Relaxed point defects in GeNb2Te4 (P21/c)

Each is one defect in a periodic cell, named by the atoms that it adds and removes. Nearby atoms may have rearranged, and its site needn't be the most stable one. Unless it was free, the lattice is the bulk crystal's, which may come from another functional.

Nb in place of one Ge atom (Ge7Nb17Te32, charge +1), relaxed in r2SCAN+rVV10:
56
Lattice="6.4825 -7.9474 0.0628 6.4825 7.9474 0.0628 1.84 0 14.3822" pbc="T T T"
Te 2.342 1.88 1.649
Te 5.209 0.102 1.695
Te 11.577 0.106 1.737
Te 8.749 1.926 1.745
Te 5.572 4.031 1.718
Te 5.619 -3.955 1.781
Te 8.337 -2.054 1.751
Te 8.272 5.983 1.811
Nb 6.972 -7.02 3.636
Ge 3.694 -2.972 3.628
Nb 6.257 -1.745 3.645
Nb 3.166 -0.22 3.604
Ge 6.951 1.002 3.646
Nb 4.43 2.257 3.626
Nb 5.997 6.2 3.63
Nb 7.815 -4.25 3.664
Ge 10.151 -2.99 3.689
Nb 9.457 -0.258 3.672
Nb 10.774 2.225 3.691
Nb 7.616 3.753 3.657
Te 5.591 -3.96 5.511
Te 8.226 6.009 5.509
Te 8.292 -2.04 5.58
Te 5.165 0.105 5.561
Te 11.543 0.111 5.636
Te 2.293 1.868 5.553
Te 8.707 1.912 5.585
Te 5.543 4.031 5.563
Te 6.498 -5.879 8.937
Te 6.022 -1.896 8.941
Te 3.249 -0.115 8.916
Te 6.494 2.07 8.939
Te 9.265 -4.073 8.965
Te 12.501 -1.891 9.003
Te 9.721 -0.108 8.983
Te 9.262 3.879 8.957
Nb 7.182 -3.69 10.842
Nb 3.937 -2.283 10.815
Nb 5.301 0.283 10.829
Ge 4.62 2.975 10.809
Nb 7.181 4.258 10.842
Nb 8.54 -6.259 10.854
Nb 10.417 -2.284 10.876
Ge 7.857 -1.002 10.859
Nb 11.781 0.284 10.889
Nb 8.539 1.692 10.856
Ge 11.102 2.976 10.868
Ge 7.854 6.946 10.853
Te 6.452 -5.858 12.725
Te 5.982 -1.906 12.74
Te 3.21 -0.104 12.697
Te 6.457 2.087 12.725
Te 9.237 -4.088 12.75
Te 12.465 -1.907 12.791
Te 9.697 -0.104 12.765
Te 9.238 3.866 12.753

Nb in place of one Ge atom (Ge7Nb17Te32, charge -1), loosely relaxed in r2SCAN+rVV10:
56
Lattice="6.4825 -7.9474 0.0628 6.4825 7.9474 0.0628 1.84 0 14.3822" pbc="T T T"
Te 8.371 -1.994 1.671
Te 5.115 0.035 1.737
Te 2.34 1.875 1.732
Te 8.635 1.864 1.689
Te 5.576 4.077 1.74
Te 11.634 0.155 1.848
Te 8.363 5.887 1.775
Te 5.704 -4.089 1.876
Nb 6.7 -6.317 3.646
Ge 3.718 -2.989 3.631
Nb 3.036 -0.27 3.623
Ge 6.896 0.983 3.645
Nb 4.429 2.269 3.637
Nb 8.067 -4.006 3.671
Ge 10.394 -2.875 3.711
Nb 6.314 -1.75 3.654
Nb 9.4 -0.292 3.682
Nb 10.511 2.235 3.693
Nb 7.613 3.708 3.663
Nb 6.275 6.296 3.655
Te 5.681 -4.097 5.421
Te 5.089 0.047 5.532
Te 2.286 1.858 5.486
Te 11.607 0.169 5.553
Te 8.588 1.848 5.643
Te 5.552 4.06 5.564
Te 8.323 5.894 5.576
Te 8.325 -1.984 5.685
Te 6.492 -5.901 8.906
Te 9.263 -4.104 8.931
Te 6.003 -1.918 8.901
Te 3.236 -0.129 8.884
Te 9.733 -0.12 8.942
Te 6.473 2.053 8.907
Te 9.257 3.851 8.929
Te 12.499 -1.902 8.969
Nb 8.532 -6.279 10.829
Nb 7.175 -3.711 10.805
Nb 3.929 -2.304 10.785
Nb 10.413 -2.302 10.842
Ge 7.853 -1.022 10.809
Nb 5.288 0.26 10.797
Nb 8.527 1.671 10.815
Ge 4.61 2.954 10.789
Ge 11.097 2.954 10.844
Nb 7.169 4.239 10.808
Ge 7.848 6.927 10.831
Nb 11.774 0.267 10.863
Te 6.446 -5.877 12.708
Te 9.222 -4.101 12.726
Te 5.98 -1.925 12.701
Te 3.207 -0.126 12.681
Te 9.679 -0.122 12.721
Te 6.45 2.059 12.7
Te 9.222 3.844 12.722
Te 12.456 -1.921 12.767

Nb in place of one Te atom (Ge8Nb17Te31, charge +1), relaxed in r2SCAN+rVV10:
56
Lattice="6.4825 -7.9474 0.0628 6.4825 7.9474 0.0628 1.84 0 14.3822" pbc="T T T"
Te 5.518 -3.84 1.82
Te 8.274 -2.187 1.756
Te 5.049 0.112 1.796
Te 11.625 0.16 1.82
Te 2.233 1.85 1.845
Te 8.804 2.001 1.819
Te 5.567 4.086 1.801
Te 8.333 5.88 1.87
Ge 10.146 -2.984 3.644
Nb 9.421 -0.286 3.557
Nb 7.584 -4.276 3.735
Ge 3.666 -2.955 3.734
Nb 6.244 -1.666 3.706
Nb 2.973 -0.262 3.711
Ge 6.898 1.019 3.661
Nb 4.335 2.299 3.7
Nb 6.178 6.311 3.721
Nb 10.866 2.295 3.763
Nb 7.605 3.708 3.782
Ge 6.653 -7.018 4.059
Te 5.531 -3.826 5.623
Te 8.333 -2.032 5.61
Te 5.067 0.135 5.588
Te 5.47 4.133 5.62
Te 8.738 -6.049 5.658
Nb 10.905 -0.293 5.674
Te 8.936 1.777 5.67
Te 8.233 5.926 5.658
Te 3.29 -0.117 8.843
Te 6.536 2.081 8.847
Te 6.548 -5.887 8.853
Te 9.32 -4.074 8.892
Te 6.087 -1.882 8.858
Te 9.846 -0.11 8.863
Te 9.325 3.874 8.878
Te 6.089 6.062 8.87
Nb 3.995 -2.283 10.727
Nb 5.354 0.287 10.738
Nb 8.602 1.689 10.742
Ge 4.672 2.976 10.742
Nb 8.593 -6.258 10.777
Nb 7.232 -3.69 10.758
Nb 10.482 -2.282 10.794
Ge 7.906 -1.006 10.785
Nb 11.855 0.28 10.819
Ge 11.162 2.97 10.795
Nb 7.24 4.255 10.757
Ge 7.922 6.945 10.807
Te 3.278 -0.1 12.635
Te 6.515 2.08 12.644
Te 6.505 -5.854 12.658
Te 9.281 -4.079 12.679
Te 6.049 -1.891 12.653
Te 12.521 -1.913 12.73
Te 9.758 -0.092 12.676
Te 9.293 3.855 12.674

Nb in place of one Te atom (Ge8Nb17Te31, charge -1), relaxed in r2SCAN+rVV10:
56
Lattice="6.4825 -7.9474 0.0628 6.4825 7.9474 0.0628 1.84 0 14.3822" pbc="T T T"
Te 5.54 -3.825 1.807
Te 8.323 -2.185 1.78
Te 5.046 0.113 1.793
Te 11.658 0.171 1.835
Te 2.235 1.836 1.827
Te 8.822 1.949 1.821
Te 5.576 4.069 1.781
Te 8.323 5.86 1.87
Nb 9.5 -0.295 3.629
Nb 7.596 -4.281 3.732
Ge 3.674 -2.957 3.722
Ge 10.181 -2.991 3.671
Nb 6.257 -1.68 3.694
Nb 2.963 -0.26 3.705
Ge 6.931 0.999 3.667
Nb 4.346 2.27 3.673
Nb 6.153 6.289 3.727
Nb 10.896 2.293 3.756
Nb 7.61 3.691 3.756
Ge 6.671 -7.036 4.124
Te 5.547 -3.829 5.622
Te 8.358 -2.053 5.611
Te 5.073 0.12 5.579
Te 2.273 1.9 5.605
Te 5.503 4.043 5.606
Te 8.921 1.805 5.662
Te 8.215 5.92 5.652
Nb 11.015 -0.08 5.753
Te 6.531 -5.892 8.842
Te 3.271 -0.117 8.843
Te 9.832 -0.104 8.838
Te 6.532 2.08 8.842
Te 9.304 -4.064 8.883
Te 6.057 -1.875 8.852
Te 12.54 -1.873 8.909
Te 9.307 3.881 8.872
Nb 3.982 -2.281 10.736
Nb 5.329 0.291 10.74
Nb 8.587 1.693 10.745
Ge 4.654 2.983 10.726
Nb 8.574 -6.256 10.78
Nb 7.217 -3.687 10.752
Nb 10.462 -2.274 10.794
Ge 7.887 -0.997 10.771
Nb 11.839 0.28 10.817
Ge 11.143 2.971 10.789
Nb 7.223 4.261 10.752
Ge 7.902 6.944 10.792
Te 3.255 -0.108 12.635
Te 6.494 2.095 12.642
Te 6.486 -5.845 12.66
Te 9.268 -4.081 12.677
Te 6.047 -1.877 12.652
Te 12.501 -1.901 12.731
Te 9.739 -0.106 12.682
Te 9.276 3.854 12.679

Te in place of one Nb atom (Ge8Nb15Te33, charge +1, atomic moments summing to 1.7 μB), relaxed in r2SCAN+rVV10:
56
Lattice="6.4825 -7.9474 0.0628 6.4825 7.9474 0.0628 1.84 0 14.3822" pbc="T T T"
Te 5.329 -3.723 1.554
Te 8.466 -1.946 1.727
Te 5.148 0.088 1.742
Te 2.414 1.842 1.688
Te 5.612 4.046 1.736
Te 11.63 0.113 1.783
Te 8.848 1.93 1.775
Te 8.336 5.891 1.77
Ge 6.937 -7.18 3.644
Ge 3.688 -2.961 3.633
Nb 3.045 -0.272 3.618
Nb 4.472 2.27 3.638
Nb 6.235 6.174 3.649
Te 7.232 -4.426 3.661
Ge 10.165 -2.988 3.702
Nb 6.348 -1.706 3.655
Nb 9.524 -0.25 3.683
Ge 6.981 0.996 3.654
Nb 10.891 2.303 3.694
Nb 7.649 3.687 3.667
Te 5.111 0.088 5.531
Te 2.368 1.823 5.533
Te 8.418 -1.924 5.636
Te 11.6 0.119 5.612
Te 8.809 1.923 5.569
Te 5.583 4.04 5.567
Te 8.291 5.905 5.574
Te 5.286 -3.73 5.741
Te 6.493 -5.875 8.919
Te 6.031 -1.891 8.93
Te 3.238 -0.116 8.895
Te 6.495 2.076 8.92
Te 9.27 -4.08 8.951
Te 12.507 -1.896 8.991
Te 9.728 -0.116 8.965
Te 9.259 3.875 8.954
Nb 8.539 -6.259 10.838
Nb 7.183 -3.692 10.832
Nb 3.937 -2.286 10.796
Ge 7.861 -1 10.846
Nb 5.295 0.285 10.802
Nb 8.539 1.689 10.839
Ge 4.618 2.973 10.798
Nb 7.176 4.256 10.838
Ge 7.854 6.946 10.847
Nb 10.422 -2.286 10.869
Nb 11.779 0.282 10.874
Ge 11.103 2.971 10.86
Te 6.453 -5.869 12.714
Te 9.238 -4.094 12.748
Te 5.978 -1.899 12.71
Te 3.214 -0.1 12.686
Te 6.451 2.076 12.716
Te 9.238 3.858 12.743
Te 12.47 -1.901 12.791
Te 9.693 -0.105 12.754

Te in place of one Nb atom (Ge8Nb15Te33, charge +3), loosely relaxed in r2SCAN+rVV10:
56
Lattice="6.4825 -7.9474 0.0628 6.4825 7.9474 0.0628 1.84 0 14.3822" pbc="T T T"
Te 5.371 -3.792 1.655
Te 8.437 -1.911 1.69
Te 2.473 1.77 1.662
Te 5.146 0.013 1.765
Te 11.61 0.091 1.794
Te 8.825 1.949 1.774
Te 5.567 4.022 1.758
Te 8.31 5.88 1.783
Ge 3.685 -2.989 3.638
Nb 3.004 -0.285 3.638
Ge 6.865 -7.006 3.659
Te 7.805 -4.266 3.704
Ge 10.278 -2.894 3.712
Nb 6.37 -1.799 3.667
Nb 9.494 -0.256 3.698
Ge 6.969 0.961 3.661
Nb 4.498 2.205 3.659
Nb 10.852 2.279 3.712
Nb 7.643 3.684 3.688
Nb 6.265 6.217 3.673
Te 5.121 0.004 5.535
Te 11.576 0.098 5.633
Te 2.43 1.738 5.604
Te 8.784 1.936 5.599
Te 5.535 4.016 5.578
Te 8.271 5.89 5.59
Te 5.329 -3.797 5.662
Te 8.382 -1.881 5.702
Te 6.489 -5.875 8.918
Te 6.039 -1.896 8.921
Te 3.237 -0.103 8.896
Te 6.495 2.07 8.918
Te 9.277 -4.075 8.951
Te 12.518 -1.898 8.988
Te 9.732 -0.11 8.964
Te 9.269 3.876 8.951
Nb 8.537 -6.256 10.835
Nb 7.188 -3.689 10.826
Nb 3.948 -2.286 10.782
Ge 7.858 -1 10.845
Nb 5.295 0.287 10.794
Nb 8.54 1.689 10.83
Ge 4.621 2.975 10.803
Nb 7.184 4.257 10.826
Ge 7.856 6.947 10.85
Nb 10.432 -2.285 10.859
Nb 11.781 0.284 10.869
Ge 11.106 2.971 10.862
Te 6.45 -5.866 12.713
Te 9.243 -4.087 12.748
Te 5.986 -1.9 12.708
Te 3.213 -0.101 12.684
Te 9.693 -0.099 12.746
Te 6.454 2.076 12.71
Te 9.245 3.864 12.738
Te 12.48 -1.903 12.786

Te in place of one Nb atom (Ge8Nb15Te33, charge -1), relaxed in r2SCAN+rVV10:
56
Lattice="6.4825 -7.9474 0.0628 6.4825 7.9474 0.0628 1.84 0 14.3822" pbc="T T T"
Te 5.334 -3.709 1.519
Te 8.479 -1.95 1.741
Te 5.179 0.094 1.733
Te 2.418 1.813 1.723
Te 5.624 4.047 1.733
Te 11.663 0.1 1.791
Te 8.881 1.915 1.787
Te 8.376 5.876 1.769
Ge 7.002 -7.164 3.645
Ge 3.711 -2.976 3.641
Nb 3.099 -0.318 3.62
Nb 4.485 2.252 3.636
Nb 6.26 6.18 3.647
Te 7.17 -4.311 3.661
Ge 10.179 -3.015 3.709
Nb 6.322 -1.675 3.652
Nb 9.573 -0.261 3.686
Ge 7.004 1.01 3.656
Nb 10.94 2.307 3.695
Nb 7.671 3.685 3.663
Te 5.143 0.093 5.544
Te 2.376 1.8 5.498
Te 8.425 -1.925 5.626
Te 11.636 0.113 5.612
Te 8.84 1.907 5.558
Te 5.604 4.035 5.57
Te 8.325 5.897 5.582
Te 5.293 -3.724 5.784
Te 6.497 -5.886 8.932
Te 6.025 -1.892 8.939
Te 3.244 -0.118 8.901
Te 6.502 2.063 8.935
Te 9.269 -4.09 8.953
Te 12.503 -1.897 8.997
Te 9.731 -0.117 8.973
Te 9.257 3.863 8.963
Nb 7.184 -3.697 10.838
Nb 3.934 -2.292 10.808
Nb 5.292 0.279 10.823
Ge 4.617 2.967 10.806
Nb 7.176 4.25 10.847
Nb 8.541 -6.266 10.852
Nb 10.42 -2.293 10.876
Ge 7.86 -1.004 10.851
Nb 11.777 0.276 10.891
Nb 8.538 1.682 10.859
Ge 11.101 2.966 10.87
Ge 7.856 6.94 10.85
Te 6.457 -5.871 12.726
Te 5.974 -1.905 12.72
Te 3.209 -0.112 12.703
Te 6.449 2.076 12.732
Te 9.24 -4.098 12.758
Te 12.468 -1.906 12.799
Te 9.688 -0.122 12.77
Te 9.236 3.852 12.757
